Relaxed structures: SrReF6

Films of SrReF6 were cut with (001) or (110) faces. Each has the bulk's composition, and bare surfaces. The in-plane lattice was held at the bulk's, and all atoms relaxed.

SrReF6 (Fm-3m), spin-polarized, relaxed in PBEsol:
{"group": "Fm-3m", "cell": {"a": 8.692}, "sites": [["F", "24e", 0, 0, 0.2752], ["Re", "4b", 0, 0, 0.5], ["Sr", "4a", 0, 0, 0]]}

SrReF6 (Fm-3m), spin-polarized, relaxed in r2SCAN:
{"group": "Fm-3m", "cell": {"a": 8.728}, "sites": [["F", "24e", 0, 0, 0.2757], ["Re", "4b", 0, 0, 0.5], ["Sr", "4a", 0, 0, 0]]}

The (001) surface of SrReF6 (Fm-3m), 13.0 Å film, spin-polarized, relaxed in HSE06:
24
Lattice="6.1759 0 0 0 6.1759 0 0 0 25.6004" pbc="T T F"
F 0 0 6.501
Re 0 0 8.392
F 1.392 1.392 8.406
F 4.783 1.392 8.406
F 1.392 4.783 8.406
F 4.783 4.783 8.406
Sr 3.088 3.088 8.506
F 0 0 10.382
F 3.088 3.088 10.848
Sr 0 0 12.8
F 1.71 1.71 12.8
F 4.466 1.71 12.8
Re 3.088 3.088 12.8
F 1.71 4.466 12.8
F 4.466 4.466 12.8
F 3.088 3.088 14.753
F 0 0 15.218
Sr 3.088 3.088 17.095
Re 0 0 17.208
F 1.392 1.392 17.194
F 4.783 1.392 17.194
F 1.392 4.783 17.194
F 4.783 4.783 17.194
F 0 0 19.1

The (001) surface of SrReF6 (Fm-3m), 13.0 Å film, spin-polarized, relaxed in PBEsol:
24
Lattice="6.1463 0 0 0 6.1463 0 0 0 25.6004" pbc="T T F"
F 0 0 6.516
Re 0 0 8.411
F 1.393 1.393 8.422
F 4.753 1.393 8.422
F 1.393 4.753 8.422
F 4.753 4.753 8.422
Sr 3.073 3.073 8.529
F 0 0 10.403
F 3.073 3.073 10.847
Sr 0 0 12.8
F 1.694 1.694 12.8
F 4.452 1.694 12.8
Re 3.073 3.073 12.8
F 1.694 4.452 12.8
F 4.452 4.452 12.8
F 3.073 3.073 14.754
F 0 0 15.197
Sr 3.073 3.073 17.071
Re 0 0 17.189
F 1.393 1.393 17.179
F 4.753 1.393 17.179
F 1.393 4.753 17.179
F 4.753 4.753 17.179
F 0 0 19.085

The (001) surface of SrReF6 (Fm-3m), 13.0 Å film, spin-polarized, relaxed in r2SCAN:
24
Lattice="6.1716 0 0 0 6.1716 0 0 0 25.6004" pbc="T T F"
F 0 0 6.499
Re 0 0 8.397
F 1.395 1.395 8.411
F 4.776 1.395 8.411
F 1.395 4.776 8.411
F 4.776 4.776 8.411
Sr 3.086 3.086 8.502
F 0 0 10.391
F 3.086 3.086 10.843
Sr 0 0 12.8
F 1.704 1.704 12.8
F 4.467 1.704 12.8
Re 3.086 3.086 12.8
F 1.704 4.467 12.8
F 4.467 4.467 12.8
F 3.086 3.086 14.758
F 0 0 15.21
Sr 3.086 3.086 17.098
Re 0 0 17.204
F 1.395 1.395 17.19
F 4.776 1.395 17.19
F 1.395 4.776 17.19
F 4.776 4.776 17.19
F 0 0 19.101

The (110) surface of SrReF6 (Fm-3m), 9.2 Å film, spin-polarized, relaxed in HSE06:
24
Lattice="6.1759 0 0 0 8.734 0 0 0 21.9098" pbc="T T F"
F 1.731 0 6.516
F 4.445 0 6.516
Re 3.088 0 7.835
F 3.088 2.012 7.845
F 3.088 6.722 7.845
Sr 3.088 4.367 7.994
F 1.706 0 9.275
F 4.47 0 9.275
F 1.361 4.367 9.549
F 4.815 4.367 9.549
Sr 0 0 10.955
F 0 2.438 10.955
Re 0 4.367 10.955
F 0 6.296 10.955
F 1.361 4.367 12.36
F 4.815 4.367 12.36
F 1.706 0 12.635
F 4.47 0 12.635
Sr 3.088 4.367 13.916
Re 3.088 0 14.075
F 3.088 2.012 14.064
F 3.088 6.722 14.064
F 1.731 0 15.393
F 4.445 0 15.393

The (110) surface of SrReF6 (Fm-3m), 9.2 Å film, spin-polarized, relaxed in PBEsol:
24
Lattice="6.1463 0 0 0 8.6922 0 0 0 21.9098" pbc="T T F"
F 1.715 0 6.527
F 4.432 0 6.527
Re 3.073 0 7.842
F 3.073 2.004 7.843
F 3.073 6.688 7.843
Sr 3.073 4.346 8.027
F 1.696 0 9.276
F 4.451 0 9.276
F 1.362 4.346 9.531
F 4.785 4.346 9.531
Sr 0 0 10.955
F 0 2.407 10.955
Re 0 4.346 10.955
F 0 6.285 10.955
F 1.362 4.346 12.379
F 4.785 4.346 12.379
F 1.696 0 12.634
F 4.451 0 12.634
Sr 3.073 4.346 13.883
Re 3.073 0 14.068
F 3.073 2.004 14.067
F 3.073 6.688 14.067
F 1.715 0 15.382
F 4.432 0 15.382

The (110) surface of SrReF6 (Fm-3m), 9.2 Å film, spin-polarized, relaxed in r2SCAN:
24
Lattice="6.1716 0 0 0 8.728 0 0 0 21.9098" pbc="T T F"
F 1.723 0 6.516
F 4.449 0 6.516
Re 3.086 0 7.838
F 3.086 2.014 7.85
F 3.086 6.714 7.85
Sr 3.086 4.364 7.984
F 1.7 0 9.279
F 4.472 0 9.279
F 1.365 4.364 9.546
F 4.807 4.364 9.546
Sr 0 0 10.955
F 0 2.429 10.955
Re 0 4.364 10.955
F 0 6.299 10.955
F 1.365 4.364 12.364
F 4.807 4.364 12.364
F 1.7 0 12.631
F 4.472 0 12.631
Sr 3.086 4.364 13.926
Re 3.086 0 14.072
F 3.086 2.014 14.059
F 3.086 6.714 14.059
F 1.723 0 15.394
F 4.449 0 15.394
